Relaxed structures: Fd-3m YRh2(111) on P63/mmc SrAgP(10-10)

3 cells of YRh2(111) on 2 of SrAgP(10-10), with [11-2] along [1-210]; the film is strained by +4.0% and −4.1% in the plane and +0.4% along its normal. The learned potential PET-MAD placed the film on the substrate, for up to three pairs of terminations. DFT then relaxed up to 6 Å on each side of the interface, with the rest of the substrate held and the rest of the film rigid, and the same atoms of each slab alone.

The interface (24 Ag, 24 P, 36 Rh, 24 Sr and 18 Y atoms), relaxed in r2SCAN+rVV10:
126
Lattice="-8.7879 0 0 -4.394 -8.2512 0 0 0 50.4" pbc="T T F"
Ag -6.59 -2.065 7.028
Ag -2.196 -2.065 7.028
P -8.787 -2.067 8.011
P -4.393 -2.067 8.011
Sr -10.981 -8.244 9.341
Sr -6.587 -8.244 9.341
Sr -10.984 -4.131 9.339
Sr -6.59 -4.131 9.339
P -8.789 -6.187 10.44
P -4.394 -6.187 10.44
Ag -8.79 -2.065 10.541
Ag -4.396 -2.065 10.541
Ag -10.983 -6.189 11.803
Ag -6.589 -6.189 11.803
P -6.593 -2.06 11.804
P -2.199 -2.06 11.804
Sr -8.788 -4.126 13.068
Sr -4.394 -4.126 13.068
Sr -4.394 0 13.068
Sr 0 0 13.068
P -10.985 -6.188 14.336
P -6.591 -6.188 14.336
Ag -6.591 -2.063 14.336
Ag -2.197 -2.063 14.336
Ag -8.788 -6.188 15.605
Ag -4.394 -6.188 15.605
P -8.788 -2.063 15.605
P -4.394 -2.063 15.605
Sr -6.591 -4.126 16.873
Sr -2.197 -4.126 16.873
Sr -6.591 0 16.873
Sr -2.197 0 16.873
P -8.788 -6.188 18.142
P -4.394 -6.188 18.142
Ag -8.788 -2.063 18.142
Ag -4.394 -2.063 18.142
Ag -10.985 -6.188 19.41
Ag -6.591 -6.188 19.41
P -6.591 -2.063 19.41
P -2.197 -2.063 19.41
Sr -8.788 -4.126 20.679
Sr -4.394 -4.126 20.679
Sr -4.394 0 20.679
Sr 0 0 20.679
P -10.985 -6.188 21.947
P -6.591 -6.188 21.947
Ag -6.591 -2.063 21.947
Ag -2.197 -2.063 21.947
Ag -8.788 -6.188 23.215
Ag -4.394 -6.188 23.215
P -8.788 -2.063 23.215
P -4.394 -2.063 23.215
Sr -6.591 -4.126 24.484
Sr -2.197 -4.126 24.484
Sr -6.591 0 24.484
Sr -2.197 0 24.484
P -8.793 -6.205 25.739
P -4.398 -6.173 25.739
Ag -4.389 -2.063 25.732
Ag -8.802 -2.062 25.761
Ag -6.603 -6.238 26.981
Ag -10.998 -6.14 26.987
P -6.614 -2.061 27.06
P -2.191 -2.064 27.096
Sr -4.452 -4.026 28.226
Sr -4.451 -0.1 28.223
Sr -4.395 -8.241 28.297
Sr -8.787 -4.139 28.293
P -6.548 -6.287 29.468
P -10.939 -6.086 29.478
Ag -8.348 -7.507 31.066
Ag -3.951 -4.863 31.069
Rh -5.548 -7.411 31.22
Rh -9.939 -4.958 31.223
Rh -5.218 -2.062 31.171
Y -2.369 -2.061 31.544
Y -11.39 -7.711 31.681
Y -6.991 -4.658 31.672
Rh -9.117 -3.407 33.328
Rh -9.124 -0.723 33.31
Rh -9.082 -6.159 33.393
Rh -4.701 -6.201 33.402
Rh -4.678 -3.412 33.351
Rh -6.883 -2.061 33.371
Rh -4.676 -0.707 33.364
Rh -6.884 -7.553 33.48
Rh -11.277 -4.817 33.485
Y -2.506 -2.055 34.914
Y -11.313 -7.556 34.953
Y -6.917 -4.807 34.952
Rh -8.449 -7.561 35.546
Rh -4.057 -4.793 35.547
Rh -8.402 -2.053 35.515
Y -5.529 -7.557 36.06
Y -9.923 -4.796 36.061
Y -5.521 -2.051 36.052
Rh -9.947 -7.554 37.686
Rh -7.751 -6.177 37.686
Rh -3.353 -6.175 37.691
Rh -5.553 -4.804 37.686
Rh -7.747 -3.424 37.691
Rh -3.357 -3.426 37.686
Rh -1.159 -2.053 37.686
Rh -7.75 -0.676 37.686
Rh -3.353 -0.674 37.691
Y -5.555 -7.55 39.304
Y -9.949 -4.799 39.304
Y -5.555 -2.049 39.304
Rh -11.466 -7.554 39.915
Rh -7.072 -4.803 39.915
Rh -2.678 -2.053 39.915
Y -8.559 -7.549 40.259
Y -4.165 -4.798 40.259
Y -8.559 -2.048 40.259
Rh -4.175 -7.561 42.038
Rh -6.347 -6.21 41.99
Rh -10.745 -6.148 41.989
Rh -8.569 -4.811 42.038
Rh -1.953 -3.459 41.99
Rh -6.351 -3.398 41.989
Rh -4.175 -2.061 42.038
Rh -6.347 -0.709 41.99
Rh -1.957 -0.647 41.989
Y -8.547 -7.554 43.395
Y -4.153 -4.803 43.395
Y -8.547 -2.053 43.395

The strained slab of Fd-3m YRh2(111) alone (36 Rh and 18 Y atoms), relaxed in r2SCAN+rVV10:
54
Lattice="-8.7879 0 0 -4.394 -8.2512 0 0 0 25.6" pbc="T T F"
Rh -5.434 -7.572 6.751
Rh -9.828 -4.821 6.751
Rh -5.435 -2.071 6.751
Y -11.294 -7.57 7.169
Y -6.901 -4.819 7.169
Y -2.505 -2.069 7.169
Rh -6.966 -7.569 8.808
Rh -9.137 -6.179 8.849
Rh -2.572 -4.818 8.807
Rh -4.743 -3.428 8.849
Rh -6.966 -2.068 8.807
Rh -9.137 -0.678 8.849
Rh -4.749 -6.203 8.86
Rh -9.143 -3.453 8.86
Rh -4.75 -0.702 8.86
Y -11.349 -7.557 10.433
Y -6.955 -4.808 10.433
Y -2.562 -2.057 10.433
Rh -8.459 -7.556 10.987
Rh -4.065 -4.806 10.986
Rh -8.459 -2.055 10.987
Y -5.565 -7.556 11.49
Y -9.959 -4.805 11.49
Y -5.565 -2.055 11.49
Rh -9.963 -7.556 13.144
Rh -7.766 -6.179 13.144
Rh -3.369 -6.177 13.149
Rh -5.569 -4.806 13.144
Rh -7.763 -3.426 13.149
Rh -3.373 -3.428 13.144
Rh -1.175 -2.055 13.144
Rh -7.766 -0.678 13.144
Rh -3.369 -0.676 13.149
Y -5.571 -7.552 14.762
Y -9.965 -4.801 14.762
Y -5.571 -2.051 14.762
Rh -11.482 -7.556 15.373
Rh -7.088 -4.806 15.373
Rh -2.694 -2.055 15.373
Y -8.575 -7.551 15.717
Y -4.181 -4.801 15.717
Y -8.575 -2.05 15.717
Rh -10.761 -6.15 17.447
Rh -6.363 -6.212 17.448
Rh -1.969 -3.461 17.448
Rh -6.367 -3.4 17.447
Rh -6.363 -0.711 17.448
Rh -1.973 -0.649 17.447
Rh -4.191 -7.564 17.496
Rh -8.585 -4.813 17.496
Rh -4.191 -2.063 17.496
Y -8.563 -7.556 18.853
Y -4.169 -4.805 18.853
Y -8.563 -2.055 18.853

The interface (24 Ag, 24 P, 36 Rh, 24 Sr and 18 Y atoms), relaxed in r2SCAN+rVV10:
126
Lattice="-8.7879 0 0 -4.394 -8.2512 0 0 0 50.4" pbc="T T F"
Ag -6.59 -2.065 6.694
Ag -2.196 -2.065 6.694
P -8.787 -2.067 7.676
P -4.393 -2.067 7.676
Sr -10.981 -8.244 9.007
Sr -6.587 -8.244 9.007
Sr -10.984 -4.131 9.005
Sr -6.59 -4.131 9.005
P -8.789 -6.187 10.105
P -4.394 -6.187 10.105
Ag -8.79 -2.065 10.207
Ag -4.396 -2.065 10.207
Ag -10.983 -6.189 11.469
Ag -6.589 -6.189 11.469
P -6.593 -2.06 11.469
P -2.199 -2.06 11.469
Sr -8.788 -4.126 12.733
Sr -4.394 -4.126 12.733
Sr -4.394 0 12.733
Sr 0 0 12.733
P -10.985 -6.188 14.002
P -6.591 -6.188 14.002
Ag -6.591 -2.063 14.002
Ag -2.197 -2.063 14.002
Ag -8.788 -6.188 15.27
Ag -4.394 -6.188 15.27
P -8.788 -2.063 15.27
P -4.394 -2.063 15.27
Sr -6.591 -4.126 16.539
Sr -2.197 -4.126 16.539
Sr -6.591 0 16.539
Sr -2.197 0 16.539
P -8.788 -6.188 17.807
P -4.394 -6.188 17.807
Ag -8.788 -2.063 17.807
Ag -4.394 -2.063 17.807
Ag -10.985 -6.188 19.076
Ag -6.591 -6.188 19.076
P -6.591 -2.063 19.076
P -2.197 -2.063 19.076
Sr -8.788 -4.126 20.344
Sr -4.394 -4.126 20.344
Sr -4.394 0 20.344
Sr 0 0 20.344
P -10.985 -6.188 21.612
P -6.591 -6.188 21.612
Ag -6.591 -2.063 21.612
Ag -2.197 -2.063 21.612
Ag -8.788 -6.188 22.881
Ag -4.394 -6.188 22.881
P -8.788 -2.063 22.881
P -4.394 -2.063 22.881
Sr -6.591 -4.126 24.149
Sr -2.197 -4.126 24.149
Sr -6.591 0 24.149
Sr -2.197 0 24.149
P -8.778 -6.192 25.383
P -4.384 -6.183 25.383
Ag -4.398 -2.061 25.429
Ag -8.79 -2.061 25.478
Ag -10.967 -6.174 26.58
Ag -6.574 -6.2 26.58
P -6.61 -2.06 26.829
P -2.2 -2.06 26.785
Sr -8.798 -8.237 27.885
Sr -4.403 -4.136 27.883
Sr -4.375 -8.178 28.045
Sr -8.767 -4.193 28.044
P -6.653 -6.326 29.049
P -11.048 -6.04 29.049
Ag -10.063 -7.514 30.749
Ag -5.679 -4.845 30.751
Y -6.937 -7.568 31.466
Y -11.333 -4.792 31.466
Y -6.909 -2.05 31.47
Rh -4.811 -3.407 32.895
Rh -4.796 -0.7 32.893
Rh -9.207 -6.182 33.05
Rh -4.796 -6.174 33.049
Rh -9.178 -3.404 32.991
Rh -0.4 -0.71 32.993
Rh -2.567 -2.063 33.103
Rh -11.381 -7.573 33.164
Rh -6.986 -4.806 33.173
Y -7.064 -7.573 34.648
Y -2.671 -4.808 34.65
Y -7.04 -2.064 34.655
Rh -4.181 -2.061 35.114
Rh -4.203 -7.587 35.155
Rh -8.596 -4.781 35.157
Y -10.066 -7.555 35.724
Y -5.672 -4.815 35.727
Y -1.275 -2.059 35.723
Rh -5.698 -7.564 37.304
Rh -7.892 -6.184 37.309
Rh -3.501 -6.187 37.305
Rh -10.092 -4.814 37.304
Rh -7.895 -3.436 37.305
Rh -3.498 -3.434 37.309
Rh -5.698 -2.063 37.304
Rh -7.892 -0.684 37.309
Rh -3.501 -0.686 37.305
Y -10.112 -7.561 38.977
Y -5.718 -4.811 38.977
Y -1.324 -2.061 38.977
Rh -7.217 -7.564 39.47
Rh -2.823 -4.814 39.47
Rh -7.217 -2.064 39.47
Y -4.33 -7.561 40.003
Y -8.724 -4.811 40.003
Y -4.33 -2.061 40.003
Rh -10.93 -6.195 41.644
Rh -6.552 -6.185 41.645
Rh -6.536 -3.444 41.644
Rh -2.158 -3.435 41.645
Rh -6.552 -0.684 41.645
Rh -2.142 -0.694 41.644
Rh -8.713 -7.587 41.655
Rh -4.319 -4.837 41.655
Rh -8.713 -2.086 41.655
Y -4.364 -7.569 43.253
Y -8.758 -4.818 43.253
Y -4.364 -2.068 43.253
Rh -10.227 -7.565 43.705
Rh -5.833 -4.815 43.705
Rh -1.439 -2.064 43.705

The strained slab of Fd-3m YRh2(111) alone (36 Rh and 18 Y atoms), relaxed in r2SCAN+rVV10:
54
Lattice="-8.7879 0 0 -4.394 -8.2512 0 0 0 25.6" pbc="T T F"
Y -7.1 -7.577 6.752
Y -2.706 -4.826 6.752
Y -7.099 -2.075 6.752
Rh -11.517 -7.653 8.109
Rh -7.123 -4.902 8.109
Rh -2.729 -2.152 8.109
Rh -9.395 -6.165 8.185
Rh -4.863 -6.105 8.209
Rh -9.257 -3.354 8.209
Rh -5.001 -3.415 8.185
Rh -0.607 -0.665 8.185
Rh -4.863 -0.604 8.209
Y -7.12 -7.553 9.861
Y -2.726 -4.803 9.861
Y -7.12 -2.052 9.861
Rh -4.208 -7.555 10.272
Rh -8.602 -4.805 10.272
Rh -4.208 -2.054 10.272
Y -10.118 -7.55 10.869
Y -5.724 -4.799 10.869
Y -1.33 -2.049 10.869
Rh -5.712 -7.554 12.451
Rh -7.906 -6.174 12.456
Rh -3.516 -6.176 12.451
Rh -10.106 -4.803 12.451
Rh -7.91 -3.426 12.451
Rh -3.512 -3.424 12.456
Rh -5.712 -2.053 12.451
Rh -7.906 -0.673 12.456
Rh -3.516 -0.675 12.451
Y -10.126 -7.551 14.124
Y -5.732 -4.801 14.124
Y -1.338 -2.05 14.124
Rh -7.231 -7.554 14.617
Rh -2.837 -4.804 14.617
Rh -7.231 -2.053 14.617
Y -4.344 -7.551 15.15
Y -8.738 -4.801 15.15
Y -4.344 -2.05 15.15
Rh -8.727 -7.577 16.802
Rh -10.944 -6.184 16.79
Rh -6.567 -6.175 16.792
Rh -4.333 -4.826 16.802
Rh -6.55 -3.434 16.79
Rh -2.173 -3.424 16.792
Rh -8.727 -2.076 16.802
Rh -6.567 -0.674 16.792
Rh -2.156 -0.684 16.79
Y -4.378 -7.558 18.4
Y -8.772 -4.808 18.4
Y -4.378 -2.058 18.4
Rh -10.241 -7.555 18.852
Rh -5.847 -4.804 18.852
Rh -1.453 -2.054 18.852

The interface (24 Ag, 24 P, 36 Rh, 24 Sr and 18 Y atoms), relaxed in r2SCAN+rVV10:
126
Lattice="-8.7879 0 0 -4.394 -8.2512 0 0 0 50.4" pbc="T T F"
Ag -6.59 -2.065 7.153
Ag -2.196 -2.065 7.153
P -8.787 -2.067 8.135
P -4.393 -2.067 8.135
Sr -10.981 -8.244 9.466
Sr -6.587 -8.244 9.466
Sr -10.984 -4.131 9.464
Sr -6.59 -4.131 9.464
P -8.789 -6.187 10.564
P -4.394 -6.187 10.564
Ag -8.79 -2.065 10.666
Ag -4.396 -2.065 10.666
Ag -10.983 -6.189 11.928
Ag -6.589 -6.189 11.928
P -6.593 -2.06 11.928
P -2.199 -2.06 11.928
Sr -8.788 -4.126 13.192
Sr -4.394 -4.126 13.192
Sr -4.394 0 13.192
Sr 0 0 13.192
P -10.985 -6.188 14.461
P -6.591 -6.188 14.461
Ag -6.591 -2.063 14.461
Ag -2.197 -2.063 14.461
Ag -8.788 -6.188 15.729
Ag -4.394 -6.188 15.729
P -8.788 -2.063 15.729
P -4.394 -2.063 15.729
Sr -6.591 -4.126 16.998
Sr -2.197 -4.126 16.998
Sr -6.591 0 16.998
Sr -2.197 0 16.998
P -8.788 -6.188 18.266
P -4.394 -6.188 18.266
Ag -8.788 -2.063 18.266
Ag -4.394 -2.063 18.266
Ag -10.985 -6.188 19.535
Ag -6.591 -6.188 19.535
P -6.591 -2.063 19.535
P -2.197 -2.063 19.535
Sr -8.788 -4.126 20.803
Sr -4.394 -4.126 20.803
Sr -4.394 0 20.803
Sr 0 0 20.803
P -10.985 -6.188 22.072
P -6.591 -6.188 22.072
Ag -6.591 -2.063 22.072
Ag -2.197 -2.063 22.072
Ag -8.788 -6.188 23.34
Ag -4.394 -6.188 23.34
P -8.788 -2.063 23.34
P -4.394 -2.063 23.34
Sr -6.591 -4.126 24.608
Sr -2.197 -4.126 24.608
Sr -6.591 0 24.608
Sr -2.197 0 24.608
P -8.792 -6.195 25.875
P -4.397 -6.179 25.876
Ag -8.778 -2.063 25.878
Ag -4.399 -2.063 25.855
Ag -10.984 -6.18 27.076
Ag -6.591 -6.191 27.073
P -6.595 -2.063 27.231
P -2.187 -2.062 27.17
Sr -4.377 -3.994 28.39
Sr -8.782 -0.067 28.441
Sr -4.38 -0.123 28.383
Sr -8.783 -4.052 28.45
P -6.643 -6.281 29.544
P -11.037 -6.099 29.548
Ag -8.86 -6.334 30.678
Ag -4.472 -6.037 30.675
Y -6.544 -7.739 32.028
Y -10.939 -4.638 32.036
Y -6.482 -2.047 32.032
Rh -3.682 -2.053 32.512
Rh -12.386 -7.731 32.556
Rh -8.004 -4.627 32.558
Y -9.57 -7.534 33.336
Y -5.188 -4.823 33.325
Y -9.455 -2.06 33.319
Rh -5.12 -7.542 34.707
Rh -11.728 -6.179 34.708
Rh -7.354 -6.199 34.709
Rh -9.514 -4.782 34.714
Rh -2.946 -3.423 34.728
Rh -5.12 -2.04 34.729
Rh -2.926 -0.701 34.727
Rh -7.314 -3.424 34.817
Rh -7.332 -0.695 34.816
Y -9.514 -7.562 36.49
Y -5.12 -4.818 36.484
Y -9.523 -2.064 36.478
Rh -6.614 -7.555 36.871
Rh -11.013 -4.823 36.873
Rh -6.587 -2.061 36.92
Y -12.506 -7.56 37.463
Y -8.112 -4.81 37.463
Y -3.718 -2.059 37.463
Rh -8.114 -7.57 39.106
Rh -10.332 -6.17 39.097
Rh -5.943 -6.21 39.094
Rh -3.72 -4.82 39.106
Rh -10.337 -3.459 39.094
Rh -5.938 -3.419 39.097
Rh -8.114 -2.069 39.106
Rh -5.943 -0.709 39.094
Rh -1.544 -0.669 39.097
Y -12.559 -7.566 40.746
Y -8.165 -4.816 40.746
Y -3.771 -2.065 40.746
Rh -9.643 -7.568 41.194
Rh -5.249 -4.818 41.194
Rh -9.643 -2.067 41.194
Y -6.767 -7.566 42.093
Y -11.161 -4.816 42.093
Y -6.767 -2.065 42.093
Rh -11.145 -7.571 43.281
Rh -8.958 -6.158 43.269
Rh -4.563 -6.221 43.276
Rh -6.751 -4.82 43.281
Rh -8.957 -3.47 43.276
Rh -4.564 -3.408 43.269
Rh -2.357 -2.07 43.281
Rh -8.958 -0.657 43.269
Rh -4.563 -0.72 43.276

The strained slab of Fd-3m YRh2(111) alone (36 Rh and 18 Y atoms), relaxed in r2SCAN+rVV10:
54
Lattice="-8.7879 0 0 -4.394 -8.2512 0 0 0 25.6" pbc="T T F"
Y -6.43 -7.548 7.147
Y -10.823 -4.8 7.147
Y -6.429 -2.048 7.147
Rh -12.388 -7.532 7.632
Rh -7.994 -4.783 7.632
Rh -3.602 -2.031 7.632
Y -9.487 -7.55 8.387
Y -5.093 -4.798 8.387
Y -9.487 -2.048 8.386
Rh -5.118 -7.54 9.787
Rh -11.709 -6.186 9.829
Rh -7.329 -6.165 9.84
Rh -9.512 -4.79 9.787
Rh -7.315 -3.436 9.829
Rh -2.936 -3.415 9.839
Rh -5.118 -2.039 9.788
Rh -7.33 -0.665 9.839
Rh -2.92 -0.685 9.829
Y -9.515 -7.557 11.559
Y -5.121 -4.806 11.559
Y -9.515 -2.056 11.559
Rh -6.612 -7.56 11.96
Rh -11.006 -4.809 11.96
Rh -6.612 -2.059 11.96
Y -12.504 -7.55 12.538
Y -8.11 -4.8 12.538
Y -3.716 -2.049 12.538
Rh -8.112 -7.56 14.181
Rh -10.33 -6.159 14.172
Rh -5.941 -6.199 14.169
Rh -3.718 -4.809 14.181
Rh -10.335 -3.449 14.169
Rh -5.936 -3.409 14.172
Rh -8.112 -2.059 14.181
Rh -5.941 -0.699 14.169
Rh -1.542 -0.659 14.172
Y -12.557 -7.556 15.821
Y -8.163 -4.805 15.821
Y -3.769 -2.055 15.821
Rh -9.641 -7.558 16.269
Rh -5.247 -4.807 16.269
Rh -9.641 -2.057 16.269
Y -6.765 -7.556 17.168
Y -11.159 -4.805 17.168
Y -6.765 -2.055 17.168
Rh -8.956 -6.148 18.344
Rh -4.562 -3.397 18.344
Rh -8.956 -0.647 18.344
Rh -11.143 -7.56 18.356
Rh -4.561 -6.21 18.351
Rh -6.749 -4.81 18.356
Rh -8.955 -3.46 18.351
Rh -2.355 -2.059 18.356
Rh -4.561 -0.71 18.351
